Relaxed structures from a DFT study of these cases:
- the reaction Ni* + PF3(g) → Ni(PF3)* at a top Ni atom (originally bonded to 5 Cl) on NiCl2(10-14)
- the reaction Ni(PF3)* + 2 Cl* → Ni vacancy + NiCl2(PF3)(g) at a top Ni atom (originally bonded to 5 Cl) on NiCl2(10-14)
- the reaction Ni* + 2 Cl* → Ni vacancy + NiCl2(g) at a top Ni atom (originally bonded to 5 Cl) on NiCl2(10-14)
- the reaction Ni* + 2 Cl* + PF3(g) → Ni vacancy + NiCl2(PF3)(g) at a top Ni atom (originally bonded to 5 Cl) on NiCl2(10-14)
- the etch reaction NiCl2(s) + PF3(g) → NiCl2(PF3)(g) of bulk NiCl2 (R-3m)
- a top Ni atom (originally bonded to 5 Cl) carrying 1 PF3 on NiCl2(10-14)

They can include metastable forms and reference structures, such as a clean host or a free molecule. Learned potentials proposed many of the starting structures, and made any amorphous part.

A slab (48 Cl, 3 F, 24 Ni and 1 P atoms, net moment 48 μB), relaxed in r2SCAN+rVV10 with the first 18 atoms held:
76
Lattice="12.4831 0 0 -4.6805 11.5724 0 0 0 27.5" pbc="T T F"
Cl 9.55 1.821 6
Cl 6.689 3.749 6
Cl 3.828 5.678 6
Cl 0.968 7.607 6
Cl -1.893 9.536 6
Cl 7.73 11.464 6
Cl 4.924 1.132 6.312
Cl 2.064 3.06 6.312
Cl -0.797 4.989 6.312
Cl 8.825 6.918 6.312
Cl 5.965 8.847 6.312
Cl 3.104 10.775 6.312
Ni 7.295 1.563 6.384
Ni 4.435 3.492 6.384
Ni 1.574 5.42 6.384
Ni -1.287 7.349 6.384
Ni 8.336 9.278 6.384
Ni 5.475 11.207 6.384
Cl 2.515 0.644 8.749
Ni 4.867 1.046 8.716
Cl 7.227 1.458 8.702
Ni 1.999 2.97 8.719
Cl 4.36 3.384 8.701
Ni -0.859 4.898 8.727
Cl 1.499 5.309 8.702
Cl 6.415 6.433 8.75
Ni 8.766 6.825 8.72
Cl -1.36 7.238 8.702
Ni 5.907 8.762 8.717
Cl 8.264 9.17 8.7
Ni 3.047 10.691 8.718
Cl 5.405 11.103 8.702
Cl -0.354 2.571 8.767
Cl 9.279 4.494 8.767
Cl 3.557 8.363 8.751
Cl 0.697 10.29 8.751
Ni 2.476 0.575 11.136
Cl 4.821 0.977 11.106
Cl 1.96 2.902 11.108
Cl -0.902 4.835 11.124
Ni 6.368 6.369 11.137
Cl 8.718 6.765 11.108
Ni 3.511 8.297 11.14
Cl 5.86 8.696 11.107
Ni 0.654 10.222 11.139
Cl 3.002 10.623 11.109
Cl 0.123 0.163 11.156
Ni -0.397 2.504 11.162
Cl 6.867 4.033 11.154
Ni 9.231 4.429 11.163
Cl 4.008 5.959 11.16
Cl 1.154 7.882 11.161
Cl -1.702 9.805 11.159
Cl 9.741 2.102 11.261
Ni 0.07 0.04 13.465
Cl 2.43 0.481 13.55
Ni 6.773 3.935 13.463
Ni 3.931 5.855 13.476
Ni 1.083 7.776 13.478
Ni -1.767 9.696 13.476
Cl -0.389 2.407 13.564
Cl 9.139 4.393 13.567
Cl 6.297 6.289 13.55
Cl 3.448 8.211 13.553
Cl 0.598 10.133 13.552
Ni 9.683 2.021 13.685
Cl 7.332 1.732 13.798
Cl 5.62 11.31 13.799
Cl 4.525 3.67 13.861
Cl 1.68 5.591 13.868
Cl -1.166 7.511 13.867
Cl 8.467 9.428 13.865
P 9.671 1.967 15.959
F 8.854 0.827 16.605
F 11.018 1.776 16.707
F 9.099 3.176 16.747

A slab (48 Cl, 3 F, 24 Ni and 1 P atoms, net moment 48 μB), relaxed in r2SCAN+rVV10 with the first 18 atoms held:
76
Lattice="12.4831 0 0 -4.6805 11.5724 0 0 0 27.5" pbc="T T F"
Cl 9.55 1.821 6
Cl 6.689 3.749 6
Cl 3.828 5.678 6
Cl 0.968 7.607 6
Cl -1.893 9.536 6
Cl 7.73 11.464 6
Cl 4.924 1.132 6.312
Cl 2.064 3.06 6.312
Cl -0.797 4.989 6.312
Cl 8.825 6.918 6.312
Cl 5.965 8.847 6.312
Cl 3.104 10.775 6.312
Ni 7.295 1.563 6.384
Ni 4.435 3.492 6.384
Ni 1.574 5.42 6.384
Ni -1.287 7.349 6.384
Ni 8.336 9.278 6.384
Ni 5.475 11.207 6.384
Cl 2.514 0.644 8.749
Ni 4.866 1.045 8.718
Cl 7.226 1.458 8.702
Ni 1.997 2.971 8.721
Cl 4.359 3.381 8.7
Ni -0.858 4.898 8.726
Cl 1.502 5.311 8.702
Ni 8.766 6.825 8.719
Cl -1.358 7.236 8.702
Ni 5.907 8.762 8.716
Cl 8.268 9.167 8.701
Ni 3.048 10.692 8.717
Cl 5.407 11.102 8.702
Cl -0.354 2.573 8.766
Cl 9.276 4.495 8.767
Cl 6.413 6.434 8.75
Cl 3.554 8.364 8.752
Cl 0.695 10.292 8.752
Ni 2.474 0.578 11.137
Cl 4.822 0.979 11.108
Cl 1.962 2.902 11.109
Cl -0.899 4.836 11.123
Ni 6.366 6.369 11.138
Cl 8.719 6.763 11.108
Ni 3.509 8.298 11.139
Cl 5.861 8.694 11.106
Ni 0.653 10.226 11.14
Cl 3.003 10.624 11.107
Cl 0.12 0.166 11.155
Ni -0.398 2.506 11.162
Cl 6.864 4.034 11.154
Ni 9.232 4.43 11.161
Cl 4.004 5.96 11.159
Cl 1.149 7.887 11.161
Cl -1.705 9.811 11.16
Cl 9.736 2.107 11.257
Ni 0.067 0.041 13.464
Ni 6.768 3.934 13.463
Ni 3.931 5.855 13.476
Ni 1.083 7.778 13.477
Ni -1.769 9.7 13.476
Cl 2.425 0.482 13.551
Cl -0.396 2.407 13.567
Cl 9.137 4.392 13.567
Cl 6.295 6.288 13.551
Cl 3.449 8.213 13.55
Cl 0.597 10.136 13.552
Ni 9.68 2.017 13.683
Cl 7.331 1.733 13.797
Cl 5.617 11.306 13.792
Cl 4.521 3.668 13.861
Cl 1.68 5.593 13.87
Cl -1.169 7.515 13.861
Cl 8.465 9.43 13.87
P 9.652 1.968 15.96
F 8.9 0.78 16.602
F 10.998 1.866 16.727
F 8.992 3.139 16.735

A slab (48 Cl, 3 F, 24 Ni and 1 P atoms, net moment 46 μB), relaxed in r2SCAN+rVV10 with the first 18 atoms held:
76
Lattice="12.4831 0 0 -4.6805 11.5724 0 0 0 27.5" pbc="T T F"
Cl 9.55 1.821 6
Cl 6.689 3.749 6
Cl 3.828 5.678 6
Cl 0.968 7.607 6
Cl -1.893 9.536 6
Cl 7.73 11.464 6
Cl 4.924 1.132 6.312
Cl 2.064 3.06 6.312
Cl -0.797 4.989 6.312
Cl 8.825 6.918 6.312
Cl 5.965 8.847 6.312
Cl 3.104 10.775 6.312
Ni 7.295 1.563 6.384
Ni 4.435 3.492 6.384
Ni 1.574 5.42 6.384
Ni -1.287 7.349 6.384
Ni 8.336 9.278 6.384
Ni 5.475 11.207 6.384
Cl 2.519 0.644 8.748
Ni 4.868 1.047 8.716
Cl 7.227 1.46 8.702
Ni 1.999 2.97 8.72
Cl 4.36 3.385 8.701
Ni -0.859 4.897 8.729
Cl 1.498 5.309 8.703
Cl 6.415 6.433 8.747
Ni 8.767 6.824 8.719
Cl -1.359 7.237 8.702
Cl 3.557 8.363 8.75
Ni 5.907 8.763 8.715
Cl 8.266 9.169 8.699
Ni 3.049 10.692 8.717
Cl 5.405 11.105 8.702
Cl -0.356 2.569 8.772
Cl 9.28 4.492 8.772
Cl 0.699 10.29 8.751
Ni 2.479 0.575 11.136
Cl 4.825 0.979 11.106
Cl 1.961 2.901 11.108
Cl -0.901 4.831 11.127
Ni 6.368 6.375 11.134
Cl 8.718 6.77 11.104
Ni 3.511 8.299 11.138
Cl 5.861 8.698 11.103
Ni 0.657 10.224 11.139
Cl 3.004 10.625 11.107
Cl 0.128 0.159 11.151
Ni -0.394 2.5 11.164
Cl 6.865 4.041 11.152
Ni 9.23 4.434 11.17
Cl 4.008 5.96 11.157
Cl 1.154 7.883 11.16
Cl -1.698 9.807 11.158
Cl 9.735 2.097 11.287
Ni 0.074 0.026 13.461
Cl 2.434 0.478 13.549
Ni 6.782 3.955 13.464
Ni 3.931 5.86 13.475
Cl 6.293 6.303 13.548
Ni 1.088 7.778 13.477
Ni -1.755 9.695 13.475
Cl -0.398 2.388 13.566
Cl 9.128 4.428 13.564
Cl 3.449 8.215 13.551
Cl 0.606 10.137 13.551
Ni 9.682 1.999 13.67
Cl 7.339 1.744 13.779
Cl 5.638 11.259 13.787
Cl 4.535 3.676 13.859
Cl 1.683 5.591 13.868
Cl -1.158 7.512 13.869
Cl 8.484 9.418 13.859
P 9.647 1.925 15.866
F 8.862 0.767 16.516
F 10.995 1.787 16.619
F 9.031 3.121 16.638

A slab (48 Cl, 3 F, 24 Ni and 1 P atoms, net moment 48 μB), relaxed in r2SCAN+rVV10 with the first 18 atoms held:
76
Lattice="12.4831 0 0 -4.6805 11.5724 0 0 0 27.5" pbc="T T F"
Cl 9.55 1.821 6
Cl 6.689 3.749 6
Cl 3.828 5.678 6
Cl 0.968 7.607 6
Cl -1.893 9.536 6
Cl 7.73 11.464 6
Cl 4.924 1.132 6.312
Cl 2.064 3.06 6.312
Cl -0.797 4.989 6.312
Cl 8.825 6.918 6.312
Cl 5.965 8.847 6.312
Cl 3.104 10.775 6.312
Ni 7.295 1.563 6.384
Ni 4.435 3.492 6.384
Ni 1.574 5.42 6.384
Ni -1.287 7.349 6.384
Ni 8.336 9.278 6.384
Ni 5.475 11.207 6.384
Cl 2.518 0.646 8.749
Ni 4.868 1.047 8.716
Cl 7.226 1.46 8.703
Ni 1.999 2.972 8.719
Cl 4.361 3.387 8.7
Ni -0.858 4.898 8.727
Cl 1.5 5.312 8.702
Ni 8.767 6.825 8.719
Cl -1.36 7.238 8.702
Ni 5.907 8.763 8.716
Cl 8.266 9.169 8.701
Ni 3.048 10.693 8.718
Cl 5.404 11.103 8.703
Cl -0.353 2.573 8.766
Cl 9.278 4.493 8.766
Cl 6.416 6.433 8.75
Cl 3.556 8.361 8.752
Cl 0.698 10.29 8.752
Ni 2.477 0.578 11.137
Cl 4.822 0.98 11.105
Cl 1.963 2.905 11.106
Cl -0.9 4.834 11.123
Ni 6.368 6.37 11.138
Cl 8.719 6.762 11.108
Ni 3.511 8.298 11.139
Cl 5.861 8.695 11.106
Ni 0.655 10.223 11.139
Cl 3.002 10.623 11.109
Cl 0.125 0.167 11.154
Ni -0.397 2.505 11.164
Cl 6.862 4.034 11.156
Ni 9.231 4.427 11.162
Cl 4.006 5.959 11.16
Cl 1.154 7.881 11.163
Cl -1.7 9.807 11.158
Cl 9.739 2.102 11.264
Ni 0.068 0.045 13.463
Cl 2.43 0.482 13.55
Ni 6.776 3.936 13.466
Ni 3.932 5.86 13.479
Ni 1.08 7.776 13.477
Ni -1.766 9.698 13.475
Cl 0.598 10.135 13.55
Cl -0.391 2.41 13.57
Cl 9.138 4.398 13.564
Cl 6.297 6.291 13.551
Cl 3.45 8.213 13.552
Ni 9.685 2.024 13.687
Cl 7.33 1.731 13.805
Cl 5.62 11.314 13.801
Cl 4.527 3.675 13.862
Cl 1.683 5.591 13.87
Cl -1.171 7.513 13.87
Cl 8.467 9.431 13.857
P 9.614 2.016 15.96
F 8.902 0.811 16.614
F 8.871 3.177 16.672
F 10.935 2.009 16.775

A slab (48 Cl, 3 F, 24 Ni and 1 P atoms, net moment 48 μB), relaxed in r2SCAN+rVV10 with the first 18 atoms held:
76
Lattice="12.4831 0 0 -4.6805 11.5724 0 0 0 27.5" pbc="T T F"
Cl 9.55 1.821 6
Cl 6.689 3.749 6
Cl 3.828 5.678 6
Cl 0.968 7.607 6
Cl -1.893 9.536 6
Cl 7.73 11.464 6
Cl 4.924 1.132 6.312
Cl 2.064 3.06 6.312
Cl -0.797 4.989 6.312
Cl 8.825 6.918 6.312
Cl 5.965 8.847 6.312
Cl 3.104 10.775 6.312
Ni 7.295 1.563 6.384
Ni 4.435 3.492 6.384
Ni 1.574 5.42 6.384
Ni -1.287 7.349 6.384
Ni 8.336 9.278 6.384
Ni 5.475 11.207 6.384
Cl 2.518 0.643 8.75
Ni 4.867 1.046 8.717
Cl 7.225 1.458 8.701
Ni 1.999 2.97 8.72
Cl 4.361 3.385 8.7
Ni -0.859 4.897 8.728
Cl 1.499 5.31 8.701
Ni 8.766 6.824 8.72
Cl -1.361 7.237 8.701
Ni 5.906 8.761 8.718
Cl 8.264 9.167 8.7
Ni 3.048 10.691 8.719
Cl 5.404 11.103 8.701
Cl -0.354 2.571 8.768
Cl 9.278 4.495 8.769
Cl 6.415 6.432 8.75
Cl 3.556 8.362 8.751
Cl 0.698 10.289 8.752
Ni 2.476 0.577 11.138
Cl 4.823 0.977 11.107
Cl 1.962 2.903 11.109
Cl -0.901 4.836 11.126
Ni 6.368 6.37 11.138
Cl 8.718 6.764 11.108
Ni 3.51 8.297 11.14
Cl 5.861 8.695 11.108
Ni 0.655 10.223 11.141
Cl 3.002 10.624 11.11
Cl 0.124 0.163 11.157
Ni -0.396 2.504 11.164
Cl 6.867 4.034 11.156
Ni 9.232 4.428 11.164
Cl 4.008 5.957 11.16
Cl 1.152 7.883 11.162
Cl -1.701 9.807 11.161
Cl 9.741 2.103 11.262
Ni 0.067 0.041 13.465
Ni 6.774 3.937 13.466
Ni 3.93 5.856 13.476
Ni 1.082 7.777 13.478
Ni -1.767 9.698 13.478
Cl 2.428 0.481 13.551
Cl -0.394 2.406 13.567
Cl 9.14 4.398 13.566
Cl 6.297 6.289 13.551
Cl 3.449 8.212 13.553
Cl 0.597 10.134 13.553
Ni 9.684 2.02 13.686
Cl 7.333 1.735 13.801
Cl 5.619 11.305 13.803
Cl 4.526 3.671 13.862
Cl 1.68 5.592 13.869
Cl -1.168 7.513 13.868
Cl 8.468 9.429 13.861
P 9.649 1.983 15.961
F 8.877 0.812 16.609
F 10.988 1.871 16.738
F 9 3.172 16.72

A molecule (2 Cl, 3 F, 1 Ni and 1 P atoms, net moment 2 μB), relaxed in r2SCAN+rVV10:
7
pbc="F F F"
Ni -0.642 -0.903 -0.886
Cl -1.379 0.162 -2.525
Cl -0.333 -2.659 0.223
P 0.343 0.522 0.451
F 1.827 0.24 0.77
F -0.238 0.617 1.879
F 0.421 2.021 0.088

A molecule (2 Cl, 3 F, 1 Ni and 1 P atoms), relaxed in r2SCAN+rVV10:
7
pbc="F F F"
Ni 0.927 -0.589 0.823
Cl -0.192 0.039 2.457
Cl 2.3 -1.381 -0.48
P -0.402 0.256 -0.378
F -1.849 -0.254 -0.294
F -0.168 0.158 -1.893
F -0.616 1.77 -0.235
